Relaxed point defects in CdGeO3 (R-3)

Each is one defect in a periodic cell, named by the atoms that it adds and removes. Nearby atoms may have rearranged, and its site needn't be the most stable one. Unless it was free, the lattice is the bulk crystal's, which may come from another functional.

O in place of one Ge atom (Cd16Ge15O49, charge -6), loosely relaxed in r2SCAN:
80
Lattice="-5.1119 -8.8541 0 -10.2239 0 0 -5.1119 -2.9514 -10.0072" pbc="T T T"
Ge -10.292 -8.887 -9.957
Ge -15.394 -8.852 -9.908
Ge -12.852 -4.414 -9.867
Ge -7.67 -4.408 -9.944
O -12.139 -2.865 -9.077
O -14.417 -10.212 -8.982
O -9.304 -10.162 -8.964
O -11.936 -9.082 -9.01
O -9.754 -7.355 -8.951
O -6.629 -5.642 -8.968
O -16.982 -9.122 -8.939
O -14.74 -7.36 -8.94
O -9.271 -4.692 -8.935
O -14.456 -4.642 -8.943
O -7.082 -2.902 -8.946
O -11.788 -5.657 -8.847
Cd -7.67 -7.271 -8.196
Cd -12.742 -7.369 -7.888
Cd -10.372 -3.141 -7.849
Cd -5.014 -2.779 -7.206
Cd -13.014 -10.332 -7.11
Cd -17.808 -10.172 -6.962
Cd -15.291 -5.923 -7.043
Cd -10.13 -6.17 -6.878
O -13.23 -3.493 -6.689
O -8.582 -8.186 -6.541
O -15.759 -10.435 -6.091
O -13.785 -8.556 -6.059
O -16.308 -7.65 -6.121
O -8.199 -5.842 -6.054
O -6.051 -4.359 -6.081
O -11.333 -7.688 -6.032
O -13.35 -5.989 -6.034
O -10.923 -4.322 -5.977
O -11.319 -10.324 -5.903
O -8.588 -3.17 -5.93
O -8.855 -10.238 -5.277
Ge -12.706 -4.363 -5.213
Ge -15.331 -8.865 -5.086
Ge -7.699 -7.453 -5.076
Ge -7.525 -4.46 -5.047
Ge -10.317 -9.235 -4.878
Ge -12.795 -7.363 -4.863
Ge -10.096 -2.987 -4.823
O -9.267 -7.795 -4.106
O -6.671 -8.784 -4.034
O -12.121 -5.843 -3.962
O -11.701 -3.15 -3.976
O -14.481 -7.537 -3.931
O -7.158 -6.098 -3.91
O -3.769 -4.076 -3.935
O -9.517 -1.407 -3.908
O -11.902 -8.507 -3.792
O -9.207 -4.273 -3.819
O -6.738 -3.607 -3.651
Cd -5.167 -5.522 -3.337
Cd -2.951 -1.659 -3.267
O -5.103 -1.314 -3.263
Cd -10.154 -6.089 -3.154
Cd -7.399 -1.645 -3.142
Cd -15.396 -8.838 -2.124
Cd -12.731 -4.464 -2.123
Cd -7.763 -4.505 -1.947
Cd -10.349 -8.771 -1.728
O -13.437 -8.902 -1.078
O -8.259 -8.917 -1.091
O -6.131 -7.126 -1.104
O -11.298 -6.998 -1.114
O -8.794 -6.204 -1.087
O -13.854 -6.092 -1.056
O -5.732 -4.483 -1.073
O -11.279 -1.691 -1.111
O -10.836 -4.44 -1.019
O -3.516 -2.756 -1.008
O -8.644 -2.703 -1.041
O -6.224 -1.738 -0.959
Ge -12.892 -7.385 -0.108
Ge -7.688 -7.432 -0.105
Ge -5.157 -2.969 -0.07
Ge -10.236 -2.898 -0.113

O in place of one Ge atom (Cd16Ge15O49, charge -5, atomic moments summing to 0.9 μB), loosely relaxed in r2SCAN:
80
Lattice="-5.1119 -8.8541 0 -10.2239 0 0 -5.1119 -2.9514 -10.0072" pbc="T T T"
Ge -15.374 -8.856 -9.895
Ge -10.259 -8.889 -9.944
Ge -12.834 -4.422 -9.877
Ge -7.656 -4.423 -9.941
O -14.368 -10.185 -8.951
O -9.274 -10.172 -8.958
O -11.894 -9.095 -8.986
O -6.631 -5.677 -8.984
O -14.446 -4.652 -8.953
O -12.141 -2.885 -9.035
O -16.968 -9.121 -8.933
O -14.741 -7.354 -8.936
O -9.711 -7.356 -8.933
O -11.775 -5.677 -8.858
O -9.253 -4.707 -8.932
O -7.058 -2.917 -8.944
Cd -7.656 -7.29 -8.099
Cd -12.748 -7.389 -7.906
Cd -10.286 -3.091 -7.899
Cd -5.154 -2.885 -7.461
Cd -17.827 -10.302 -7.027
Cd -12.975 -10.308 -7.046
Cd -15.277 -5.932 -7.018
Cd -10.214 -6.088 -6.9
O -13.427 -3.449 -6.589
O -8.572 -8.332 -6.455
O -15.79 -10.403 -6.097
O -13.785 -8.533 -6.054
O -16.337 -7.641 -6.096
O -13.325 -5.98 -6.05
O -8.264 -5.932 -6.067
O -6.138 -4.381 -6.147
O -11.171 -10.32 -5.996
O -11.307 -7.679 -5.997
O -11.01 -4.247 -6.033
O -8.629 -3.19 -5.987
O -8.757 -10.013 -5.2
Ge -12.751 -4.345 -5.195
Ge -15.342 -8.853 -5.081
Ge -7.577 -4.494 -5.078
Ge -7.71 -7.48 -5.009
Ge -10.381 -9.138 -4.905
Ge -10.13 -2.967 -4.857
Ge -12.813 -7.34 -4.849
O -9.301 -7.763 -4.06
O -6.66 -8.765 -3.981
O -12.127 -5.833 -3.961
O -11.729 -3.127 -3.987
O -14.487 -7.517 -3.931
O -7.185 -6.08 -3.917
O -9.233 -4.274 -3.884
O -3.787 -4.067 -3.895
O -9.515 -1.405 -3.932
O -11.925 -8.527 -3.798
O -6.769 -3.616 -3.695
O -5.079 -1.348 -3.367
Cd -5.193 -5.512 -3.314
Cd -2.914 -1.647 -3.168
Cd -10.172 -6.043 -3.1
Cd -7.404 -1.67 -3.144
Cd -15.363 -8.838 -2.108
Cd -12.734 -4.472 -2.1
Cd -7.754 -4.503 -1.962
Cd -10.317 -8.797 -1.791
O -13.404 -8.908 -1.073
O -8.253 -8.915 -1.068
O -6.106 -7.126 -1.091
O -11.256 -7.036 -1.09
O -8.763 -6.195 -1.064
O -5.715 -4.487 -1.057
O -11.269 -1.697 -1.117
O -13.829 -6.105 -1.05
O -10.809 -4.461 -1.04
O -8.632 -2.707 -1.048
O -3.511 -2.74 -1.028
O -6.196 -1.735 -0.969
Ge -12.861 -7.393 -0.103
Ge -7.662 -7.425 -0.092
Ge -5.136 -2.975 -0.068
Ge -10.23 -2.913 -0.119
